Relaxed structures: Na2CdGeO4

Films of Na2CdGeO4 with (100) faces were cut to different thicknesses. Each has the bulk's composition, and bare surfaces. The in-plane lattice was held at the bulk's, and all atoms relaxed.

The (100) surface of Na2CdGeO4 (I-4), 5.1 Å film, relaxed in PBEsol:
16
Lattice="8.8108 0 0 0 5.1384 0 0 0 17.7426" pbc="T T F"
O 8.162 0.848 7.077
Na 1.288 4.789 7.249
O 5.299 4.84 7.189
Na 4.909 2.669 7.328
Ge 6.8 0.173 7.976
O 3.037 3.524 8.547
Cd 8.429 2.324 8.735
O 1.809 1.033 8.785
Cd 4.024 0.245 9.007
O 6.214 1.536 8.957
O 7.443 4.184 9.196
Ge 2.394 2.396 9.766
Na 0.504 5.039 10.415
Na 5.693 2.919 10.494
O 0.893 2.867 10.554
O 3.756 1.722 10.666

The (100) surface of Na2CdGeO4 (I-4), 5.1 Å film, relaxed in r2SCAN:
16
Lattice="8.8174 0 0 0 5.1295 0 0 0 17.7426" pbc="T T F"
O 8.165 0.829 7.082
Na 1.3 4.792 7.25
O 5.317 4.816 7.192
Na 4.9 2.656 7.312
Ge 6.804 0.17 7.973
O 3.032 3.506 8.545
Cd 8.438 2.327 8.732
O 1.804 1.032 8.806
O 6.213 1.533 8.936
Cd 4.03 0.238 9.011
O 7.441 4.188 9.198
Ge 2.396 2.395 9.77
Na 0.492 5.039 10.431
Na 5.708 2.903 10.493
O 0.908 2.878 10.551
O 3.757 1.736 10.66

The (100) surface of Na2CdGeO4 (I-4), 7.7 Å film, relaxed in PBEsol:
24
Lattice="8.8108 0 0 0 5.1384 0 0 0 20.3117" pbc="T T F"
O 7.612 0.862 6.483
O 4.945 4.639 6.815
Ge 6.455 0.01 7.504
Na 2.78 0.008 7.633
Na 4.763 2.605 7.563
Cd 8.455 2.297 7.709
O 7.432 3.962 8.475
O 5.903 1.119 8.81
O 1.28 1.605 8.991
O 3.271 3.645 9.191
Cd 4.61 0 10.156
Na 8.69 0 10.156
Ge 2.252 2.569 10.156
Na 6.668 2.569 10.156
O 3.271 1.493 11.12
O 1.28 3.534 11.321
O 5.903 4.019 11.502
O 7.432 1.176 11.837
Cd 8.455 2.842 12.602
Na 4.763 2.533 12.749
Na 2.78 5.13 12.679
Ge 6.455 5.128 12.808
O 4.945 0.499 13.497
O 7.612 4.276 13.829

The (100) surface of Na2CdGeO4 (I-4), 7.7 Å film, relaxed in r2SCAN:
24
Lattice="8.8174 0 0 0 5.1295 0 0 0 20.3117" pbc="T T F"
O 7.587 0.858 6.462
O 4.927 4.662 6.885
Ge 6.459 0.028 7.513
Na 4.765 2.619 7.626
Na 2.765 0.022 7.657
Cd 8.465 2.304 7.657
O 7.439 3.966 8.448
O 5.965 1.137 8.83
O 1.256 1.618 8.996
O 3.25 3.646 9.215
Cd 4.642 0 10.156
Na 8.678 0 10.156
Ge 2.233 2.565 10.156
Na 6.792 2.565 10.156
O 3.25 1.483 11.097
O 1.256 3.512 11.316
O 5.965 3.993 11.482
O 7.439 1.164 11.863
Na 4.765 2.511 12.686
Cd 8.465 2.825 12.654
Na 2.765 5.107 12.655
Ge 6.459 5.101 12.799
O 4.927 0.467 13.427
O 7.587 4.272 13.85

The (100) surface of Na2CdGeO4 (I-4), 10.3 Å film, relaxed in PBEsol:
32
Lattice="8.8108 0 0 0 5.1384 0 0 0 22.8808" pbc="T T F"
O 7.684 0.866 6.633
O 4.915 4.846 6.965
Na 2.737 0.044 7.578
Ge 6.456 0.122 7.641
Na 4.882 2.727 7.684
Cd 8.418 2.398 7.844
O 7.258 3.955 8.608
O 1.379 1.58 8.79
O 6.043 1.237 9.001
O 3.318 3.668 9.165
Na 8.672 0.058 10.017
Ge 2.244 2.557 10.02
Cd 4.586 0.068 10.118
Na 6.613 2.728 10.528
O 1.074 3.474 10.998
O 3.186 1.478 11.06
O 7.592 1.092 11.82
O 5.479 4.233 11.883
Na 2.207 4.979 12.352
Cd 0.18 2.501 12.763
Ge 6.649 0.012 12.861
Na 4.267 2.511 12.864
O 7.724 4.039 13.715
O 1.637 1.332 13.88
O 5.785 0.989 14.09
O 2.853 3.752 14.273
Cd 4.012 0.172 15.036
Ge 2.051 2.447 15.24
Na 0.476 4.981 15.197
Na 7.142 2.525 15.303
O 0.51 2.861 15.916
O 3.278 1.703 16.248

The (100) surface of Na2CdGeO4 (I-4), 10.3 Å film, relaxed in r2SCAN:
32
Lattice="8.8174 0 0 0 5.1295 0 0 0 22.8808" pbc="T T F"
O 7.688 0.861 6.645
O 4.912 4.88 7.015
Na 2.727 0.052 7.582
Ge 6.466 0.143 7.657
Na 4.892 2.741 7.704
Cd 8.427 2.412 7.845
O 7.242 3.96 8.612
O 1.374 1.577 8.804
O 6.084 1.259 9.01
O 3.306 3.66 9.17
Na 8.67 0.067 10.024
Ge 2.239 2.553 10.019
Cd 4.6 0.074 10.103
Na 6.641 2.735 10.546
O 3.185 1.481 11.048
O 1.071 3.462 10.99
O 7.594 1.084 11.833
O 5.48 4.232 11.89
Na 2.232 4.959 12.335
Cd 0.192 2.491 12.778
Ge 6.648 0.012 12.862
Na 4.261 2.497 12.857
O 7.714 4.034 13.711
O 1.676 1.305 13.87
O 5.783 0.987 14.077
O 2.833 3.734 14.269
Cd 4.018 0.152 15.036
Ge 2.057 2.422 15.224
Na 0.483 4.954 15.177
Na 7.135 2.513 15.299
O 0.503 2.814 15.866
O 3.28 1.704 16.236

The (100) surface of Na2CdGeO4 (I-4), 12.8 Å film, relaxed in PBEsol:
40
Lattice="8.8108 0 0 0 5.1384 0 0 0 25.4499" pbc="T T F"
O 7.979 0.595 6.726
O 5.172 4.52 6.832
Na 4.694 2.523 7.536
Ge 6.596 5.06 7.625
Na 2.118 5.029 7.672
Cd 8.304 2.284 7.867
O 6.01 1.159 8.813
O 7.435 3.915 8.76
O 1.269 1.565 8.978
O 3.236 3.607 9.059
Cd 4.524 0.004 9.966
Ge 2.26 2.542 10.091
Na 8.785 5.122 10.175
Na 6.543 2.59 10.42
O 3.25 1.436 11.059
O 1.31 3.552 11.207
O 5.548 4.176 11.654
O 7.612 1.095 11.783
Na 2.374 0 12.725
Ge 6.579 0 12.725
Cd 0.102 2.569 12.725
Na 4.319 2.569 12.725
O 7.612 4.043 13.667
O 5.548 0.962 13.796
O 1.31 1.587 14.243
O 3.25 3.702 14.391
Na 6.543 2.548 15.03
Na 8.785 0.016 15.275
Ge 2.26 2.596 15.359
Cd 4.524 5.134 15.484
O 3.236 1.531 16.391
O 1.269 3.573 16.472
O 6.01 3.98 16.637
O 7.435 1.223 16.69
Cd 8.304 2.854 17.583
Na 2.118 0.109 17.778
Ge 6.596 0.079 17.825
Na 4.694 2.615 17.914
O 5.172 0.619 18.618
O 7.979 4.544 18.724
